Relaxed crystal structures

Rb2RhF6 (P-3m1), relaxed in r2SCAN:
{"group": "P-3m1", "cell": {"a": 5.915, "c": 4.777}, "sites": [["Rb", "2d", "1/3", "2/3", 0.2892], ["Rh", "1a", 0, 0, 0], ["F", "6i", 0.1562, 0.8438, 0.7771]]}

SrRhF7 (P-1), relaxed in r2SCAN:
{"group": "P-1", "cell": {"a": 4.742, "b": 7.425, "c": 8.176, "alpha": 78.01, "beta": 92.32, "gamma": 103.54}, "sites": [["Sr", "2i", 0.2807, 0.1435, 0.8369], ["Rh", "2i", 0.3613, 0.2683, 0.3139], ["F", "2i", 0.772, 0.1053, 0.9173], ["F", "2i", 0.6411, 0.1634, 0.2451], ["F", "2i", 0.2442, 0.3134, 0.0891], ["F", "2i", 0.1067, 0.0282, 0.3495], ["F", "2i", 0.0929, 0.3753, 0.3836], ["F", "2i", 0.6213, 0.5092, 0.2736], ["F", "2i", 0.4866, 0.2183, 0.5378]]}

SrRhF7 (P-1), relaxed in r2SCAN:
{"group": "P-1", "cell": {"a": 4.689, "b": 7.297, "c": 8.028, "alpha": 75.8, "beta": 96.71, "gamma": 99.7}, "sites": [["Sr", "2i", 0.2583, 0.1797, 0.8472], ["Rh", "2i", 0.1649, 0.3161, 0.3203], ["F", "2i", 0.7537, 0.102, 0.9169], ["F", "2i", 0.8802, 0.4578, 0.2071], ["F", "2i", 0.3033, 0.3241, 0.1063], ["F", "2i", -0.0854, 0.0884, 0.3056], ["F", "2i", 0.0348, 0.3042, 0.5364], ["F", "2i", 0.404, 0.549, 0.3278], ["F", "2i", 0.4485, 0.1806, 0.4334]]}

SrRhF6 (R-3), relaxed in r2SCAN:
{"group": "R-3", "cell": {"a": 5.33, "c": 15.112}, "sites": [["Rh", "3a", 0, 0, 0], ["Sr", "3b", 0, 0, 0.5], ["F", "18f", -0.0274, 0.2755, 0.0747]]}

BaRhF7 (P-1), relaxed in r2SCAN:
{"group": "P-1", "cell": {"a": 4.877, "b": 7.569, "c": 8.409, "alpha": 76.54, "beta": 97.15, "gamma": 99.33}, "sites": [["Ba", "2i", 0.2595, 0.1887, 0.8434], ["Rh", "2i", 0.1566, 0.3148, 0.323], ["F", "2i", 0.7538, 0.1006, 0.9224], ["F", "2i", 0.8722, 0.4438, 0.2153], ["F", "2i", 0.2873, 0.3264, 0.1179], ["F", "2i", -0.0744, 0.0928, 0.3089], ["F", "2i", 0.0297, 0.3048, 0.5275], ["F", "2i", 0.378, 0.541, 0.3322], ["F", "2i", 0.4375, 0.1892, 0.4299]]}

SrRhF7 (P21), relaxed in r2SCAN:
{"group": "P2_1", "cell": {"a": 6.827, "b": 4.974, "c": 8.338, "beta": 103.89}, "sites": [["Sr", "2a", 0.1521, 0.241, 0.1655], ["Rh", "2a", 0.3052, 0.2335, 0.7103], ["F", "2a", 0.1034, 0.7369, 0.0831], ["F", "2a", 0.4744, 0.9397, 0.7162], ["F", "2a", 0.3445, 0.2161, 0.9416], ["F", "2a", 0.0757, 1.0239, 0.6826], ["F", "2a", 0.2645, 1.2501, 0.4789], ["F", "2a", 0.5342, 0.443, 0.733], ["F", "2a", 0.1379, 0.529, 0.7087]]}

SrRhF7 (C2/m), relaxed in r2SCAN:
{"group": "C2/m", "cell": {"a": 8.668, "b": 7.264, "c": 4.638, "beta": 108.39}, "sites": [["Sr", "2a", 0, 0, 0], ["Rh", "2d", 0, 0.5, 0.5], ["F", "2c", 0, 0, 0.5], ["F", "4i", 0.303, 0, 0.1734], ["F", "8j", 0.0828, 0.3195, 0.3042]]}
